Relaxed surfaces of Pr5PdSb2 (Pnma)

Miller indices refer to the conventional cell with roughly a = 12.6 Å, b = 9.3 Å, c = 8.3 Å. A slab's termination, or an adsorbate's site, needn't be the most stable one. Unless it was free, the lattice is the bulk crystal's, which may come from another functional.

A (302) slab (16 Pd, 80 Pr and 32 Sb atoms, net moment 17.1 μB), relaxed in r2SCAN+rVV10:
128
Lattice="9.1992 0 0 0 35.4973 0 0 0 26.9693" pbc="T T F"
Pr 2.3 32.601 7.247
Sb 0.043 2.186 8.053
Sb 4.556 2.186 8.053
Pr 2.3 4.336 8.549
Pr 0.133 29.978 8.605
Pr 4.467 29.978 8.605
Pr 0.395 23.494 8.727
Pr 4.205 23.494 8.727
Pr 6.899 0.168 8.848
Sb 0.026 10.397 8.775
Sb 4.573 10.397 8.775
Pr 6.899 4.057 8.864
Pr 6.899 8.179 8.899
Pr 6.899 17.296 8.929
Pr 2.3 17.806 8.871
Pr 2.3 0.224 9.118
Pr 2.3 8.208 9.138
Pd 6.899 22.567 9.109
Pd 6.899 14.538 9.233
Sb 4.612 33.265 9.229
Sb 9.186 33.265 9.229
Pr 0.462 14.334 9.397
Pr 4.138 14.334 9.397
Pd 2.3 21.093 9.508
Pr 6.899 26.183 9.559
Pr 2.3 26.4 9.613
Pr 5.006 20.315 9.962
Pr 8.792 20.315 9.962
Sb 4.624 6.131 10.126
Sb 9.175 6.131 10.126
Pd 6.899 29.099 10.069
Pr 6.899 11.861 10.278
Pd 2.3 29.152 10.397
Pr 2.3 11.497 10.722
Pr 6.899 31.864 11.13
Sb 0.081 17.133 11.163
Sb 4.519 17.133 11.163
Pr 2.3 31.972 11.163
Pr 0.367 2.906 11.321
Pr 4.232 2.906 11.321
Pd 6.899 1.795 11.433
Sb 0.021 25.181 11.582
Sb 4.578 25.181 11.582
Pr 5.016 9.172 11.874
Pr 8.783 9.172 11.874
Pr 2.3 22.866 11.897
Pr 6.899 22.898 11.98
Pr 4.713 28.668 11.978
Pr 9.085 28.668 11.978
Pd 2.3 0.594 12.074
Pr 2.3 19.207 12.223
Pr 4.99 34.969 12.166
Pr 8.809 34.969 12.166
Pr 6.899 15.149 12.283
Pr 6.899 5.81 12.448
Pr 2.3 5.935 12.448
Sb 4.642 12.805 12.558
Sb 9.157 12.805 12.558
Pr 2.3 15.147 12.567
Pr 6.899 18.865 12.599
Pd 2.3 8.977 12.703
Sb 4.614 21.069 13.457
Sb 9.185 21.069 13.457
Pr 6.899 26.361 13.476
Pr 2.3 26.471 13.494
Sb 0.014 31.763 13.513
Sb 4.586 31.763 13.513
Pd 6.899 8.357 14.266
Pr 6.899 2.188 14.402
Sb 0.043 4.53 14.411
Sb 4.557 4.53 14.411
Pr 2.3 33.967 14.371
Pr 6.899 11.4 14.521
Pr 2.3 11.524 14.521
Pr 2.3 2.186 14.687
Pr 6.899 33.625 14.746
Pr 0.39 17.863 14.803
Pr 4.209 17.863 14.803
Pd 6.899 16.741 14.895
Pr 0.114 24.164 14.991
Pr 4.486 24.164 14.991
Pr 2.3 29.935 14.989
Pr 0.416 8.162 15.095
Pr 4.183 8.162 15.095
Pr 6.899 29.966 15.072
Sb 4.621 27.651 15.387
Sb 9.178 27.651 15.387
Pd 2.3 15.54 15.536
Pr 4.967 14.429 15.649
Pr 8.832 14.429 15.649
Sb 4.68 0.201 15.806
Sb 9.118 0.201 15.806
Pr 6.899 20.86 15.807
Pr 2.3 20.968 15.839
Pr 6.899 5.838 16.247
Pd 6.899 23.68 16.572
Pr 2.3 5.474 16.691
Sb 0.024 11.204 16.843
Sb 4.575 11.204 16.843
Pd 2.3 23.733 16.901
Pr 0.407 32.517 17.007
Pr 4.193 32.517 17.007
Pr 6.899 26.432 17.357
Pr 2.3 26.649 17.411
Pd 6.899 31.739 17.461
Pr 5.062 3.001 17.573
Pr 8.737 3.001 17.573
Pd 2.3 2.797 17.736
Sb 0.013 19.567 17.74
Sb 4.587 19.567 17.74
Pr 6.899 9.126 17.832
Pr 6.899 17.111 17.851
Pd 2.3 30.265 17.86
Pr 2.3 0.039 18.04
Pr 2.3 9.156 18.07
Pr 2.3 13.278 18.105
Pr 2.3 17.167 18.121
Pr 6.899 35.026 18.098
Sb 4.626 6.937 18.195
Sb 9.173 6.937 18.195
Pr 4.994 29.338 18.243
Pr 8.805 29.338 18.243
Pr 6.899 12.999 18.42
Pr 4.732 22.854 18.364
Pr 9.066 22.854 18.364
Sb 4.643 15.148 18.916
Sb 9.156 15.148 18.916
Pr 6.899 20.231 19.722

A (122) slab (16 Pd, 80 Pr and 32 Sb atoms, net moment 23.5 μB), relaxed in r2SCAN+rVV10:
128
Lattice="12.3691 0 0 5.5275 26.1255 0 0 0 27.1039" pbc="T T F"
Pr 6.525 21.015 7.888
Pr 15.178 22.033 7.97
Pd 12.374 20.823 8.227
Sb 4.932 3.494 8.506
Pr 6.879 8.835 8.554
Sb 14.123 16.532 8.629
Pr 10.567 2.034 8.758
Pr 3.957 14.243 8.761
Pr 11.001 17 8.819
Sb 11.149 5.24 8.89
Pd 10.213 14.249 9.024
Sb 7.911 18.346 8.953
Pr 3.584 0.376 9.08
Pr 7.006 1.134 9.122
Pr 1.742 3.814 9.053
Sb 12.201 10.049 9.134
Pr 3.07 10.226 9.12
Pr 7.438 15.056 9.101
Sb 8.61 23.074 9.139
Pr 7.92 4.785 9.182
Pr 4.7 17.921 9.152
Pr 11.857 23.495 9.27
Pr 9.322 11.49 9.406
Sb 5.96 11.805 9.512
Pr 12.975 13.313 9.474
Pr 5.72 24.435 9.45
Sb 14.823 24.917 9.479
Pd 0.706 1.234 9.792
Pr 4.331 6.586 9.807
Pd 16.678 20.717 9.925
Pr 10.137 20.377 10.149
Pr 13.775 19.506 10.247
Pr 13.244 7.222 10.414
Pr 9.863 8.057 10.569
Pd 7.001 6.979 10.822
Pr 6.856 20.971 11.378
Sb 8.587 2.683 11.519
Sb 5.049 15.776 11.479
Pd 4.944 0.253 11.567
Pr 5.335 3.2 11.77
Pr 10.908 0.405 11.917
Pr 10.412 14.412 11.857
Pr 14.174 16.144 11.898
Sb 11.219 17.743 11.921
Pr 15.416 22.59 11.916
Pr 11.531 4.216 12.019
Pr 3.544 12.608 11.958
Sb 2.383 4.731 12.055
Sb 3.134 9.098 12.07
Pr 6.41 9.61 12.058
Pr 7.922 17.268 12.143
Pr 7.077 13.386 12.213
Sb 12.102 22.168 12.159
Pr 2.047 1.251 12.269
Pr 12.578 10.576 12.337
Pr 9.227 23.774 12.299
Pr 13.054 25.542 12.425
Sb 9.346 11.014 12.539
Pd 13.059 13.507 12.549
Sb 5.96 24.018 12.62
Pr 4.253 18.924 12.847
Pd 11.081 6.995 12.962
Pr 8.217 5.791 13.205
Pr 4.719 6.582 13.385
Pr 13.178 19.544 13.719
Pr 9.68 20.334 13.899
Pd 6.815 19.131 14.142
Pr 13.643 7.201 14.257
Sb 11.936 2.108 14.484
Pd 4.838 12.618 14.554
Sb 8.551 15.112 14.565
Pr 4.842 0.584 14.679
Pr 8.67 2.352 14.805
Pr 5.319 15.549 14.767
Pr 15.85 24.874 14.835
Sb 5.794 3.958 14.945
Pr 10.82 12.739 14.891
Pr 9.974 8.857 14.961
Pr 11.487 16.515 15.046
Sb 14.763 17.027 15.033
Sb 15.513 21.394 15.049
Pr 14.353 13.517 15.146
Pr 6.365 21.909 15.085
Pr 2.48 3.536 15.187
Sb 6.678 8.382 15.183
Pr 3.723 9.981 15.206
Pr 7.485 11.713 15.247
Pr 6.988 25.721 15.187
Pr 12.562 22.926 15.334
Pd 12.952 25.873 15.537
Sb 12.847 10.349 15.625
Sb 9.31 23.442 15.585
Pr 11.04 5.155 15.726
Pd 10.896 19.146 16.282
Pr 8.033 18.069 16.535
Pr 4.653 18.904 16.689
Pr 4.121 6.62 16.857
Pr 7.759 5.748 16.955
Pd 1.218 5.409 17.179
Pr 13.566 19.54 17.297
Pd 17.191 24.892 17.312
Sb 3.074 1.209 17.625
Pr 4.922 12.813 17.63
Sb 11.937 14.321 17.592
Pr 12.176 1.69 17.654
Pr 8.575 14.635 17.698
Pr 6.039 2.63 17.834
Pr 9.976 21.34 17.922
Sb 9.287 3.051 17.965
Pr 13.197 8.204 17.952
Pr 10.459 11.069 18.003
Pr 14.826 15.899 17.984
Sb 5.696 16.076 17.97
Pr 10.89 24.992 17.981
Pr 14.312 25.75 18.024
Pd 7.683 11.877 18.08
Pr 16.155 22.312 18.05
Sb 9.985 7.779 18.15
Sb 6.747 20.886 18.214
Pr 6.895 9.126 18.285
Pr 13.939 11.882 18.343
Pr 7.329 24.091 18.346
Sb 3.774 9.593 18.475
Pr 11.017 17.29 18.55
Sb 12.965 22.632 18.598
Pd 5.522 5.302 18.877
Pr 2.719 4.092 19.134
Pr 11.372 5.111 19.216

A (121) slab (12 Pd, 60 Pr and 24 Sb atoms, net moment 8.8 μB), relaxed in r2SCAN+rVV10:
96
Lattice="15.151 0 0 6.1257 16.6329 0 0 0 26.7959" pbc="T T F"
Pr 14.901 4.216 7.934
Pr 17.893 12.675 7.859
Pr 3.792 9.113 8.013
Pr 14.236 12.936 8.434
Pr 8.32 0.352 8.52
Pr 2.059 1.309 8.491
Pr 3.561 4.735 8.498
Sb 13.847 1.298 8.612
Sb 9.366 9.351 8.775
Pr 12.611 9.323 8.943
Sb 5.349 1.989 9.048
Sb 16.018 10.342 9.063
Pd 16.293 14.734 9.286
Pd 13.179 6.355 9.388
Pr 5.487 14.838 9.406
Pr 10.227 6.346 9.451
Sb 5.213 11.593 9.744
Pd 4.562 7.019 9.811
Sb 9.677 3.136 9.879
Pr 15.912 7.08 9.954
Pr 8.662 12.292 9.971
Pr 11.117 15.482 9.961
Pd 8.214 15.578 10.057
Pr 6.79 4.745 10.489
Sb 12.022 12.309 10.528
Pr 11.388 0.399 10.725
Sb 16.566 3.932 10.667
Pr 6.801 8.77 10.743
Pr 12.983 3.768 10.818
Pr 18.303 9.505 11.282
Pr 17.473 12.89 11.25
Pr 15.312 1.047 11.534
Pr 14.385 14.73 11.638
Pr 7.403 1.408 11.655
Pr 10.497 9.689 11.85
Pr 3.795 2.074 12
Pr 14.398 10.593 12.023
Pr 12.888 7.178 12.224
Pr 3.763 5.952 12.324
Sb 8.907 6.841 12.307
Sb 19.679 15.164 12.423
Pr 8.29 14.89 12.808
Pd 8.577 11.868 12.902
Pr 5.633 12.068 13.032
Pd 5.888 3.804 13.102
Pr 9.933 3.837 13.098
Sb 16.065 7.819 13.097
Sb 11.447 16.028 13.139
Sb 9.83 0.605 13.657
Sb 5.212 8.814 13.699
Pr 11.343 12.796 13.698
Pd 15.389 12.829 13.694
Pr 15.644 4.565 13.764
Pd 12.7 4.765 13.894
Pr 12.987 1.743 13.987
Sb 1.597 1.469 14.373
Sb 12.369 9.792 14.489
Pr 17.513 10.681 14.472
Pr 8.388 9.455 14.572
Pr 6.878 6.04 14.773
Pr 17.482 14.559 14.796
Pr 10.779 6.944 14.946
Pr 13.874 15.225 15.141
Pr 6.891 1.903 15.158
Pr 5.965 15.586 15.261
Pr 3.803 3.742 15.546
Pr 2.974 7.128 15.514
Pr 8.293 12.864 15.978
Pr 14.476 7.863 16.052
Sb 4.711 12.701 16.129
Pr 9.888 16.234 16.071
Sb 9.255 4.324 16.268
Pr 14.486 11.888 16.307
Pd 13.063 1.055 16.739
Pr 10.16 1.151 16.835
Pr 12.615 4.341 16.825
Pr 5.364 9.553 16.842
Sb 11.599 13.497 16.917
Pd 16.714 9.614 16.985
Sb 16.063 5.04 17.052
Pr 11.049 10.287 17.345
Pr 15.789 1.795 17.39
Pd 8.098 10.278 17.408
Pd 4.983 1.899 17.51
Sb 5.259 6.291 17.733
Sb 15.928 14.644 17.747
Pr 8.666 7.31 17.853
Sb 11.911 7.282 18.021
Sb 7.429 15.335 18.184
Pr 17.716 11.898 18.297
Pr 19.218 15.324 18.305
Pr 12.956 16.281 18.275
Pr 7.041 3.697 18.362
Pr 17.485 7.519 18.783
Pr 3.384 3.957 18.937
Pr 6.375 12.417 18.862

A (110) slab (8 Pd, 40 Pr and 16 Sb atoms, net moment 7.4 μB), relaxed in r2SCAN+rVV10:
64
Lattice="8.2687 0 0 0 15.6782 0 0 0 30.1112" pbc="T T F"
Pr 6.684 1.351 8.008
Pr 7.077 5.813 8.309
Pr 5.219 13.657 8.267
Pr 5.637 9.693 8.562
Sb 3.64 0.62 8.895
Sb 0.476 8.404 8.896
Pr 4.169 3.731 9.314
Pr 0.512 11.556 9.279
Pd 3.591 11.658 9.542
Pd 7.337 3.374 9.758
Sb 7.742 14.639 9.953
Sb 4.698 6.85 10.066
Pr 1.518 5.652 10.663
Pr 1.155 1.671 10.915
Pr 2.79 9.371 11.107
Pr 2.618 13.9 11.13
Pr 5.766 12.005 11.549
Pr 5.49 0.846 11.6
Pr 7.089 8.57 11.705
Pr 6.625 4.679 12.143
Sb 3.52 3.302 12.519
Sb 0.61 11.241 12.605
Pr 3.845 6.466 13.201
Pd 0.598 6.671 13.161
Pr 8 14.337 13.222
Pd 4.812 14.139 13.323
Sb 4.714 9.595 13.724
Sb 7.704 1.83 13.782
Pr 2.59 0.432 14.22
Pr 2.999 12.26 14.716
Pr 1.32 4.312 14.774
Pr 1.595 8.754 14.869
Pr 6.673 6.925 15.242
Pr 6.949 11.366 15.338
Pr 5.269 3.418 15.395
Pr 5.678 15.246 15.891
Sb 0.565 13.849 16.33
Sb 3.555 6.083 16.388
Pd 3.457 1.539 16.788
Pr 0.269 1.341 16.889
Pr 4.423 9.213 16.91
Pd 7.671 9.007 16.95
Sb 7.659 4.437 17.506
Sb 4.748 12.376 17.593
Pr 1.644 10.999 17.969
Pr 1.18 7.108 18.406
Pr 2.779 14.832 18.511
Pr 2.502 3.673 18.563
Pr 5.65 1.779 18.981
Pr 5.479 6.307 19.004
Pr 7.113 14.007 19.196
Pr 6.751 10.026 19.448
Sb 3.571 8.828 20.045
Sb 0.527 1.039 20.158
Pd 0.932 12.304 20.353
Pd 4.677 4.021 20.569
Pr 7.757 4.122 20.832
Pr 4.099 11.947 20.797
Sb 7.793 7.274 21.215
Sb 4.629 15.058 21.216
Pr 2.632 5.986 21.549
Pr 3.05 2.021 21.845
Pr 1.192 9.866 21.803
Pr 1.584 14.328 22.103

A (321) slab (16 Pd, 80 Pr and 32 Sb atoms, net moment 20.8 μB), relaxed in r2SCAN+rVV10:
128
Lattice="17.725 0 0 -2.9403 18.6939 0 0 0 27.0468" pbc="T T F"
Pd 8.659 17.074 8.001
Pr -0.417 14.335 8.107
Pr 0.687 4.378 8.523
Pr 6.683 3.323 8.639
Pr 5.19 12.512 8.593
Pd 0.189 17.282 8.594
Pr 1.47 0.982 8.925
Pr 10.325 0.96 8.878
Sb 15.059 8.608 8.913
Sb 13.102 2.522 9.023
Sb 11.646 11.849 9.005
Pr 9.611 14.385 8.956
Sb 13.611 17.889 9
Pr 8.157 7.303 9.111
Pr 8.597 10.799 9.145
Pr 4.058 6.537 9.207
Pr -0.393 10.846 9.155
Sb 7.211 0.246 9.273
Pr 14.367 5.461 9.265
Sb 5.62 9.467 9.282
Pr 13.204 14.708 9.343
Pr 2.661 16.112 9.273
Sb 2.155 12.86 9.355
Sb 3.624 3.387 9.471
Pr 10.479 4.531 9.46
Pr 6.426 16.109 9.516
Pr 11.845 8.615 9.836
Pr 10.487 18.045 9.944
Pr 0.414 7.468 10.149
Pd 7.355 13.382 10.339
Pd -2.024 13.542 10.285
Pr 16.114 2.166 10.503
Pd 7.669 5.012 10.694
Pr -1.375 16.499 10.735
Pd 16.723 5.094 10.926
Pr 14.247 11.138 11.05
Pr 4.468 0.672 11.13
Pr 2.964 10.204 11.169
Sb 11.142 15.355 11.736
Sb 12.478 5.977 11.77
Sb 9.267 9.14 11.838
Pr 4.308 14.06 11.808
Pr 8.513 2.334 11.857
Sb 7.796 18.417 11.864
Pr 1.606 4.031 12.007
Pr 15.132 7.739 12.048
Pr 6.286 7.792 12.006
Pr 0.321 13.264 12.029
Pr 10.59 12.105 12.108
Pr 12.206 2.655 12.188
Sb 3.128 7.008 12.182
Pr 6.602 11.325 12.247
Pr 4.618 17.587 12.172
Pr 13.444 17.648 12.223
Sb 1.371 0.786 12.269
Pr 5.412 4.289 12.327
Sb -0.204 10.041 12.293
Sb 1.648 16.31 12.328
Pr 7.98 15.187 12.71
Pr 9.423 5.995 12.852
Pr 14.412 14.289 13.024
Pd 14.774 1.468 13.115
Pd 6.237 1.533 13.463
Pr 15.47 4.435 13.468
Pr 12.266 8.981 13.579
Pd 3.774 11.883 13.584
Pd 12.961 11.948 13.931
Pr 10.383 17.821 14.022
Pr 0.588 7.421 14.195
Pr -0.91 16.923 14.337
Pr 4.598 9.127 14.72
Sb 5.422 15.8 14.719
Pr 3.408 2.091 14.8
Sb 10.214 3.375 14.753
Sb 8.639 12.63 14.778
Pr 11.352 14.462 14.824
Pr 17.145 1.311 14.939
Sb 6.883 6.408 14.865
Pr 15.529 10.761 14.859
Pr 2.452 14.523 14.875
Pr 9.69 0.152 15.017
Pr 3.724 5.624 15.041
Pr 12.604 5.677 14.998
Pr 8.405 9.385 15.04
Sb 0.744 4.277 15.209
Pr 1.497 11.082 15.19
Sb -0.726 13.693 15.183
Pr 2.762 18.05 15.239
Sb 15.257 7.439 15.276
Sb 13.653 16.755 15.31
Pr 7.046 3.212 15.877
Pr 5.542 12.745 15.917
Pr 13.488 2.278 15.997
Pd 11.013 8.323 16.121
Pr 8.445 15.611 16.312
Pd 2.341 8.404 16.353
Pr 11.622 11.25 16.544
Pd 2.655 0.034 16.708
Pd 9.094 18.568 16.761
Pr 9.597 5.949 16.898
Pr 14.308 14.065 17.103
Pr 15.89 4.801 17.21
Pr 0.644 16.001 17.531
Pr -0.469 8.885 17.586
Sb 6.387 10.029 17.575
Sb 7.855 0.556 17.692
Pr 11.592 17.402 17.704
Sb 4.39 3.949 17.765
Pr 5.952 6.88 17.84
Pr 13.368 7.955 17.782
Sb 2.8 13.17 17.774
Pr 4.41 15.998 17.774
Pr 1.413 2.617 17.902
Pr 10.404 2.571 17.892
Pr 1.853 6.113 17.936
Sb 16.089 1.567 18.041
Sb 14.634 10.894 18.024
Sb 11.184 14.221 18.046
Sb 12.677 4.808 18.134
Pr 8.54 12.435 18.122
Pr -2.541 17.725 18.091
Pr -0.314 12.456 18.169
Pr 3.327 10.093 18.407
Pr 4.821 0.904 18.454
Pr 9.323 9.039 18.524
Pd 6.881 14.828 18.452
Pr 7.488 17.775 18.94
Pd -1.589 15.036 19.046

A (401) slab (16 Pd, 80 Pr and 32 Sb atoms, net moment 11.3 μB), relaxed in r2SCAN+rVV10:
128
Lattice="9.1992 0 0 0 35.4276 0 0 0 27.6029" pbc="T T F"
Pr 2.3 2.062 7.953
Pr 6.899 9.344 8.812
Pr 2.3 9.453 8.942
Pr 6.899 15.716 8.887
Sb 4.637 23.455 8.941
Sb 9.162 23.455 8.941
Pd 6.899 18.516 9.022
Pr 2.3 15.245 9.121
Pr 0.467 18.363 9.201
Pr 4.133 18.363 9.201
Pr 6.899 5.146 9.339
Pr 6.899 25.654 9.331
Sb 0.031 27.951 9.337
Sb 4.569 27.951 9.337
Pr 4.943 31.343 9.321
Pr 8.856 31.343 9.321
Pr 2.3 25.62 9.422
Pr 4.996 12.769 9.512
Pr 8.802 12.769 9.512
Pd 6.899 33.523 9.473
Pr 2.3 5.116 9.608
Pd 2.3 32.556 9.597
Pr 0.336 34.894 9.641
Pr 4.263 34.894 9.641
Sb 4.631 2.842 9.808
Sb 9.168 2.842 9.808
Pr 6.899 21.375 9.845
Pr 2.3 21.642 9.934
Sb 0.006 7.393 9.95
Sb 4.593 7.393 9.95
Pd 2.3 11.984 10.305
Pr 2.3 29.559 10.806
Pd 6.899 11.024 11.106
Pr 6.899 28.973 11.189
Sb 4.643 15.699 11.319
Sb 9.156 15.699 11.319
Pr 6.899 1.64 11.735
Pr 2.3 1.807 11.859
Sb 0.073 20.263 11.947
Sb 4.527 20.263 11.947
Pr 0.341 10.389 12.073
Pr 4.259 10.389 12.073
Pr 6.899 17.995 12.068
Pr 6.899 7.905 12.165
Pr 4.933 23.735 12.208
Pr 8.865 23.735 12.208
Pr 2.3 7.453 12.34
Pr 2.3 17.842 12.314
Pr 6.899 32.982 12.271
Pd 2.3 24.892 12.43
Pd 6.899 26.115 12.422
Pr 2.3 32.915 12.404
Pr 5.026 4.958 12.455
Pr 8.773 4.958 12.455
Pr 2.3 13.769 12.625
Pr 6.899 13.617 12.686
Pr 0.396 27.19 12.757
Pr 4.204 27.19 12.757
Sb 4.642 30.638 12.868
Sb 9.157 30.638 12.868
Sb 0.038 35.178 13.065
Sb 4.561 35.178 13.065
Pd 2.3 4.467 13.279
Pr 2.3 21.834 13.744
Pr 6.899 21.313 13.859
Pd 6.899 3.253 14.324
Sb 4.638 7.969 14.538
Sb 9.161 7.969 14.538
Sb 0.043 12.509 14.735
Sb 4.557 12.509 14.735
Pr 4.996 15.957 14.845
Pr 8.803 15.957 14.845
Pr 2.3 29.53 14.917
Pr 6.899 29.378 14.978
Pr 0.426 2.761 15.148
Pr 4.173 2.761 15.148
Pr 6.899 10.232 15.198
Pd 2.3 17.032 15.181
Pd 6.899 18.255 15.173
Pr 6.899 0.267 15.263
Pr 2.3 10.165 15.332
Pr 6.899 25.305 15.289
Pr 0.334 19.412 15.395
Pr 4.266 19.412 15.395
Pr 2.3 35.242 15.438
Pr 2.3 25.152 15.535
Pr 4.94 32.758 15.53
Pr 8.858 32.758 15.53
Pr 6.899 5.913 15.744
Sb 4.673 22.884 15.656
Sb 9.126 22.884 15.656
Pr 2.3 6.08 15.868
Sb 0.043 27.448 16.284
Sb 4.556 27.448 16.284
Pr 2.3 14.174 16.414
Pd 2.3 32.124 16.497
Pr 6.899 13.588 16.797
Pd 6.899 31.163 17.298
Sb 4.606 0.326 17.653
Sb 9.193 0.326 17.653
Pr 6.899 21.505 17.669
Sb 0.031 4.878 17.795
Sb 4.569 4.878 17.795
Pr 2.3 21.772 17.758
Pr 6.899 2.604 17.995
Pr 4.936 8.253 17.962
Pr 8.863 8.253 17.962
Pd 6.899 10.592 18.006
Pd 2.3 9.624 18.13
Pr 0.397 30.378 18.09
Pr 4.203 30.378 18.09
Pr 6.899 17.527 18.181
Pr 2.3 2.574 18.264
Pr 0.344 11.804 18.282
Pr 4.256 11.804 18.282
Sb 4.63 15.196 18.266
Sb 9.168 15.196 18.266
Pr 2.3 17.493 18.272
Pr 5.067 24.784 18.402
Pr 8.732 24.784 18.402
Pr 6.899 27.902 18.482
Pd 2.3 24.631 18.581
Sb 0.037 19.692 18.662
Sb 4.562 19.692 18.662
Pr 2.3 27.431 18.716
Pr 6.899 33.694 18.661
Pr 2.3 33.803 18.791
Pr 6.899 5.658 19.65
